Relaxed structures: amorphous Fe59B24Ta17

A learned potential made each cell by melting and quenching, and DFT then relaxed it at 0 K.

A cell of the glass, with its volume free (B23Fe58Ta17), relaxed in r2SCAN:
98
Lattice="10.3348 0 0 0 10.3348 0 0 0 10.3348" pbc="T T T"
Fe 0.293 10.081 0.004
Ta 8.928 7.823 0.184
Ta 4.268 0.777 0.328
B 3.801 3.227 0.618
B 4.438 6.101 0.555
Fe 0.431 5.997 0.687
Fe 4.375 8.161 0.669
Ta 1.633 2 0.789
Fe 2.466 9.522 1.042
Fe 6.492 6.218 1.093
Fe 9.823 3.994 1.33
Fe 9.511 1.507 1.398
Ta 7.403 3.484 1.38
Fe 7.22 0.581 1.469
Fe 2.696 6.619 1.727
Fe 2.094 4.313 1.777
B 0.901 0.019 2.005
Fe 5.369 2.181 1.999
Fe 4.581 4.536 2.14
Fe 9.276 9.617 2.069
B 3.397 2.661 2.174
Fe 8.641 6.177 2.193
Fe 0.705 8.007 2.158
Fe 7.151 8.279 2.249
Fe 5.233 9.715 2.402
B 3.326 8.725 2.759
Fe 3.126 0.699 2.918
B 6.526 5.086 2.919
B 10.323 3.062 2.965
Ta 4.921 7.056 3.154
Ta 0.532 5.464 3.439
B 7.715 9.994 3.368
Fe 8.505 1.764 3.483
B 6.389 3.29 3.51
Fe 0.558 1.169 3.552
Fe 8.386 4.266 3.583
B 2.593 7.487 3.786
Fe 6.249 1.059 3.853
Fe 1.555 9.362 3.966
Ta 2.107 3.009 4.055
Fe 7.251 6.592 4.228
Ta 9.241 8.442 4.515
Fe 4.376 9.922 4.747
Fe 5.738 4.726 4.835
Fe 6.576 8.886 4.77
Fe 4.655 2.475 4.874
Ta 3.172 5.52 4.885
B 7.93 0.291 5.019
Fe 9.996 3.245 5.025
Fe 1.074 7.139 5.179
Fe 9.053 5.636 5.375
Fe 9.929 0.747 5.58
Fe 2.391 0.771 5.552
Ta 7.559 2.869 5.662
Fe 5.428 6.875 5.818
Fe 3.395 8.093 5.934
Fe 1.029 4.726 6.249
B 7.672 7.567 6.165
Fe 6.164 0.609 6.263
B 1.064 2.209 6.312
Fe 2.943 3.039 6.55
B 4.094 1.398 6.744
Ta 1.138 9.096 6.755
Fe 8.432 9.533 6.83
B 3.827 9.983 6.87
B 9.788 2.381 6.983
Ta 6.981 5.556 7.213
Fe 5.691 8.74 7.188
Fe 5.527 2.956 7.293
Fe 9.15 4.241 7.427
Fe 4.276 5.093 7.39
Ta 9.727 6.975 7.351
Fe 2.297 6.598 7.501
B 4.381 7.129 7.64
Fe 7.887 1.58 7.709
B 2.391 4.509 7.901
Fe 10.29 0.672 8.032
B 6.929 10.11 8.209
Fe 1.159 2.968 8.33
Fe 5.09 0.616 8.354
B 7.34 3.543 8.36
Fe 7.642 8.049 8.444
Ta 2.356 0.661 8.499
B 9.826 8.965 8.589
Fe 3.714 8.786 8.679
Fe 0.553 5.266 8.756
Fe 3.701 2.833 8.87
Fe 5.775 6.933 9.226
B 3.716 6.731 9.314
Ta 9.337 2.73 9.486
Ta 1.481 7.86 9.619
Fe 8.434 10.324 9.58
Fe 6.593 1.865 9.703
Ta 5.561 4.336 9.719
Fe 8.301 5.36 9.698
Fe 2.791 4.978 9.911
Fe 6.249 9.319 10.093
B 0.922 4.013 10.272

A cell of the glass, with its volume free (B25Fe60Ta17), relaxed in r2SCAN:
102
Lattice="10.4667 0 0 0 10.4667 0 0 0 10.4667" pbc="T T T"
B 4.714 9.92 0.127
Fe 4.451 3.634 0.238
Fe 3.617 5.85 0.314
B 2.816 9.854 0.336
Ta 9.945 3.162 0.581
Ta 6.971 3.606 0.647
Fe 5.956 1.232 0.692
Ta 9.371 7.838 0.881
Fe 6.201 6.386 0.957
Fe 4.216 8.164 0.97
Fe 8.154 1.222 1.272
Fe 6.538 9.37 1.33
B 2.293 0.694 1.435
B 2.829 4.141 1.468
Fe 10.403 0.425 1.577
Fe 8.735 5.236 1.602
Ta 1.073 5.641 1.644
B 2.661 7.239 1.815
Fe 1.615 8.988 1.905
B 8.528 9.805 1.959
Fe 4.3 0.013 2.126
Fe 1.254 2.459 2.192
Fe 3.704 2.413 2.319
Fe 6.525 4.781 2.796
Ta 4.079 5.746 2.821
Fe 6.05 2.403 2.945
B 10.345 4.131 2.898
Fe 9.097 2.469 2.968
B 7.767 6.438 3.032
Fe 5.789 7.683 2.973
Fe 9.832 6.9 3.169
Fe 7.839 8.463 3.388
Fe 3.577 8.64 3.383
Fe 7.124 0.299 3.453
Fe 2.004 0.522 3.539
Fe 2.235 4.203 3.475
Fe 10.006 9.407 3.486
B 10.442 1.049 3.6
Fe 2.021 6.999 3.869
B 1.496 9 4.068
Fe 8.664 4.564 4.241
B 2.885 2.47 4.371
B 7.645 2.536 4.355
Fe 4.249 0.901 4.453
Fe 4.618 3.777 4.454
Fe 0.451 5.43 4.524
Fe 6.382 6.119 4.675
Ta 0.636 2.872 4.919
B 6.723 3.952 4.881
Fe 8.947 1.121 5.11
Fe 5.652 9.108 5.056
Fe 8.614 6.858 5.189
Fe 4.319 7.006 5.287
Fe 0.508 10.456 5.468
Fe 6.012 2.034 5.562
Ta 0.405 7.761 5.804
Ta 8.241 9.235 5.822
Ta 2.93 9.262 5.827
Ta 2.607 5.195 5.908
B 7.617 5.134 6.06
Fe 3.7 2.705 6.51
Fe 5.539 4.597 6.587
Ta 8.266 2.911 6.7
B 0.076 1.865 6.752
Fe 4.717 0.289 6.854
Fe 2.067 0.986 6.904
Ta 9.876 5.266 7.009
Fe 7.085 0.654 7.093
B 4.728 8.24 7.066
B 6.167 9.258 7.213
B 4.628 6.367 7.292
Ta 6.867 7.075 7.27
Fe 2.79 7.253 7.499
Fe 1.58 3.435 7.617
B 7.357 4.837 7.722
Ta 9.656 0.163 7.896
Fe 1.199 9.073 7.876
B 0.711 6.933 7.979
B 7.688 9.271 8.12
B 1.616 5.481 8.242
B 3.668 1.27 8.278
Ta 5.668 2.647 8.388
Fe 3.645 4.835 8.4
Fe 9.424 7.966 8.533
Fe 10.121 2.7 8.596
Fe 3.436 9.63 8.746
B 3.32 2.84 8.898
Fe 4.585 7.455 9.149
Fe 5.927 10.399 9.086
Fe 8.317 3.986 9.185
Fe 5.835 5.353 9.161
Fe 7.926 1.681 9.351
Ta 1.534 1.285 9.56
Fe 10.418 5.524 9.621
Fe 8.101 6.153 9.69
Fe 6.792 8.151 9.709
Fe 1.937 4.003 10.046
Ta 1.866 7.476 9.994
B 9.754 1.001 10.08
Fe 0.475 9.568 10.117
Fe 8.381 9.88 10.152
Fe 3.817 1.327 10.385

A cell of the glass, with its volume free (B23Fe58Ta17), relaxed in r2SCAN:
98
Lattice="10.3496 0 0 0 10.3496 0 0 0 10.3496" pbc="T T T"
Ta 6.731 8.489 0.032
Fe 2.955 0.122 0.055
Fe 9.422 7.909 0.142
Fe 0.899 4.442 0.393
Fe 3.696 4.482 0.366
Fe 7.411 2.01 0.475
Fe 1.415 8.248 0.542
Fe 8.754 10.288 0.533
Ta 3.953 7.603 0.645
Fe 0.761 0.513 0.756
Fe 9.861 2.441 0.806
B 7.946 6.301 0.784
B 2.256 6.073 1.166
Fe 2.307 2.494 1.466
Fe 4.906 2.076 1.573
Fe 4.804 9.697 1.58
B 6.726 0.42 1.662
Fe 8.781 4.271 1.746
Ta 6.206 4.461 1.767
Ta 10.273 6.239 1.977
Fe 6.201 7.069 2.23
Fe 8.315 8.072 2.198
Fe 0.07 9.318 2.288
B 0.43 3.617 2.372
Fe 4.127 5.832 2.544
B 6.607 9.222 2.542
Fe 2.659 0.007 2.593
B 3.996 3.709 2.561
Fe 2.133 4.69 2.69
Ta 2.164 7.664 2.921
Fe 0.358 1.538 3.003
Ta 7.75 2.3 3.02
Fe 8.283 10.311 3.428
Fe 4.653 8.294 3.507
Fe 7.969 5.865 3.638
Fe 3.256 2.118 3.708
Ta 5.426 0.555 3.808
Fe 5.627 3.303 4
Fe 9.518 4.065 3.985
B 1.257 9.449 4.122
Ta 9.752 7.987 4.313
B 10.161 0.002 4.356
Fe 5.625 5.894 4.404
Fe 0.778 5.812 4.484
Fe 1.392 3.366 4.571
Ta 6.961 8.415 4.765
Fe 3.585 4.309 4.861
Fe 3.302 6.711 4.911
Fe 3.109 9.383 5.046
Fe 1.637 0.97 5.175
B 1.58 7.875 5.192
B 3.749 1.003 5.422
B 8.833 9.876 5.439
Fe 7.513 3.928 5.536
Ta 9.522 1.897 5.665
Fe 7.16 0.798 5.889
B 3.013 2.513 5.915
B 0.052 4.183 5.907
B 5.47 4.301 5.861
Fe 9.256 5.857 6.121
Fe 4.865 7.755 6.163
Fe 5.176 2.29 6.29
B 0.382 7.375 6.341
Fe 0.571 9.533 6.261
Fe 5.093 10.038 6.263
B 4.452 5.588 6.392
Fe 6.85 6.349 6.423
Ta 1.863 5.658 6.719
Fe 8.847 8.177 6.786
Fe 1.31 2.887 6.965
Fe 2.451 8.235 7.177
B 0.656 1.041 7.357
Fe 8.946 0.1 7.482
B 8.029 4.768 7.455
Fe 7.45 2.48 7.637
Fe 6.71 8.635 7.633
Ta 3.082 0.825 7.67
Fe 6.021 4.65 7.833
B 5.613 0.983 7.886
Ta 3.539 3.826 7.968
Ta 10.24 4.485 8.294
Ta 4.421 6.771 8.374
Fe 0.107 7.218 8.365
Fe 7.979 6.653 8.689
Fe 4.674 9.286 8.684
Fe 9.554 1.911 8.829
B 8.595 8.865 8.855
Ta 0.598 9.7 8.931
Fe 7.223 0.364 8.956
B 2.74 8.457 9.203
Fe 5.547 2.899 9.336
Fe 1.547 2.258 9.368
Fe 2.034 6.139 9.411
Ta 7.889 4.208 9.705
B 3.58 2.203 9.941
Fe 5.222 0.719 10.083
B 9.566 5.887 10.106
Fe 5.898 5.863 10.171

A cell of the glass, with its volume free (B25Fe60Ta17), relaxed in r2SCAN:
102
Lattice="10.459 0 0 0 10.459 0 0 0 10.459" pbc="T T T"
Ta 6.735 10.335 0.001
Fe 9.795 3.733 0.246
Fe 2.241 2.361 0.262
Fe 3.132 5.073 0.466
Fe 5.845 5.392 0.467
B 0.269 0.25 0.847
B 4.462 6.949 0.792
Fe 3.74 9.056 0.774
Fe 8.901 1.289 0.917
Fe 7.159 3.223 1.049
B 1.277 3.985 1.091
B 9.717 7.149 1.117
Fe 4.76 0.778 1.263
Ta 4.64 3.207 1.432
Fe 8.434 5.46 1.366
Fe 0.89 5.968 1.395
B 2.847 7.025 1.461
Fe 1.138 8.523 1.569
Fe 8.749 8.904 1.564
Fe 0.405 2.19 1.818
Fe 6.53 7.117 1.841
B 8.913 3.168 2.013
Ta 2.379 0.542 2.055
B 7.973 0.165 2.187
B 6.393 4.909 2.445
Fe 6.298 9.384 2.353
Fe 4.387 5.65 2.509
Fe 2.412 3.435 2.724
Fe 10.344 4.251 2.945
Fe 4.225 7.991 2.901
Fe 0.006 10.415 2.962
Ta 6.373 1.463 3.182
B 4.012 1.939 3.425
Fe 2.207 6.592 3.402
B 7.656 8.033 3.423
Fe 10.076 8.008 3.422
Fe 8.91 1.746 3.492
Fe 4.264 10.263 3.545
Fe 7.76 3.914 3.613
Fe 8.514 6.108 3.573
B 0.183 6.084 3.849
B 3.279 4.775 3.93
Fe 1.954 9.141 4.012
Fe 8.29 9.879 4.023
Fe 5.253 3.852 4.085
Fe 6.139 6.465 4.214
Fe 0.711 2.321 4.327
Fe 2.403 0.831 4.849
Fe 1.486 4.821 4.851
Ta 6.048 9.188 4.931
Fe 3.131 3.014 5.122
B 6.871 2.753 5.191
Fe 5.039 1.404 5.307
Fe 3.772 8.129 5.32
Fe 9.644 5.161 5.535
Fe 9.11 2.719 5.607
Ta 1.094 7.379 5.621
Ta 8.464 7.643 5.629
B 3.91 10.197 5.711
Ta 10.154 10.181 5.657
Fe 7.434 0.777 5.854
Fe 7.191 4.92 5.929
Ta 3.876 5.668 5.88
B 0.545 3.638 6.117
Fe 6.005 7.35 6.711
Fe 0.941 1.756 6.865
Ta 5.194 3.381 6.869
B 7.526 2.714 6.959
Ta 2.189 9.543 7.142
Fe 3.449 1.443 7.193
Fe 2.32 3.8 7.187
Fe 0.99 5.752 7.467
Fe 4.9 9.603 7.508
Fe 8.979 1.073 7.679
Fe 8.23 6.177 7.747
Fe 3.641 7.41 7.664
Ta 7.474 9.284 7.726
Ta 9.593 3.801 7.981
B 7.152 4.04 7.995
Ta 10.177 8.225 8.009
B 0.314 0.058 8.12
Fe 6.051 1.274 8.061
B 3.048 5.384 8.319
Ta 5.442 5.66 8.486
B 1.846 0.833 8.574
B 2.062 2.488 8.638
B 3.45 9.001 9.081
Fe 3.916 3.373 9.194
Fe 7.83 2.232 9.39
Fe 3.841 0.578 9.454
Fe 0.164 1.751 9.503
Fe 1.407 4.379 9.462
B 6.02 3.599 9.575
Fe 5.304 8.091 9.632
Fe 7.823 4.793 9.701
Fe 10.043 6.036 9.666
Ta 2.095 7.203 9.681
Fe 9.321 10.036 9.718
Fe 1.438 9.771 9.901
Ta 7.905 7.502 9.972
B 5.632 1.94 10.074
B 10.298 8.19 10.32
